Relaxed point defects in ThCaN2 (I41/amd)

Each is one defect in a periodic cell, named by the atoms that it adds and removes. Nearby atoms may have rearranged, and its site needn't be the most stable one. Unless it was free, the lattice is the bulk crystal's, which may come from another functional.

One N vacancy (Ca16N31Th16), relaxed in r2SCAN:
63
Lattice="-10.0413 0 0 0 -10.0413 0 15.062 15.062 10.6283" pbc="T T T"
Ca -7.536 -7.534 0.018
Ca -2.505 -7.534 0.018
Ca -7.536 -2.507 0.018
Ca -2.505 -2.507 0.018
Th -5.021 0 0
N -5.021 -7.537 0.207
N 0 -7.543 0.228
N -5.021 -2.504 0.207
N 0 -2.498 0.228
N -5.021 -5.021 2.448
N -5.021 0 2.446
N 0 -5.021 2.451
Ca -2.531 -5.021 2.647
Ca 2.531 -5.021 2.647
Th 0 -2.603 2.668
Th -5.021 -2.516 2.654
Ca -2.561 0 2.676
Ca 2.561 0 2.676
Th -5.021 2.516 2.654
Th 0 2.603 2.668
N -2.497 -2.511 2.848
N 2.497 -2.511 2.848
N -2.497 2.511 2.848
N 2.497 2.511 2.848
N 0 -2.523 5.079
N 5.021 -2.511 5.105
N 0 2.523 5.079
N 5.021 2.511 5.105
Th -2.509 -2.508 5.311
Th 2.509 -2.508 5.311
Ca 5.021 0 5.33
Th -2.509 2.508 5.311
Th 2.509 2.508 5.311
Ca 5.021 5.021 5.291
Ca 0 0 5.408
Ca 0 5.021 5.352
N 2.516 0 5.528
N 7.525 0 5.528
N 2.511 5.021 5.524
N 7.53 5.021 5.524
N 2.509 2.514 7.755
N 7.532 2.514 7.755
N 2.509 7.527 7.755
N 7.532 7.527 7.755
Ca 5.021 2.508 7.942
Ca 5.021 7.533 7.942
Ca 10.041 2.51 8.001
Th 2.497 5.021 7.964
Th 7.544 5.021 7.964
Ca 10.041 7.531 8.001
Th 2.51 10.041 7.975
Th 7.532 10.041 7.975
N 5.021 5.021 8.214
N 10.041 5.021 8.174
N 5.021 10.041 8.177
N 10.041 10.041 8.168
N 7.504 5.021 10.423
N 12.579 5.021 10.423
N 7.525 10.041 10.423
N 12.558 10.041 10.423
Th 5.021 5.021 10.556
Th 5.021 10.041 10.594
Th 10.041 10.041 10.627
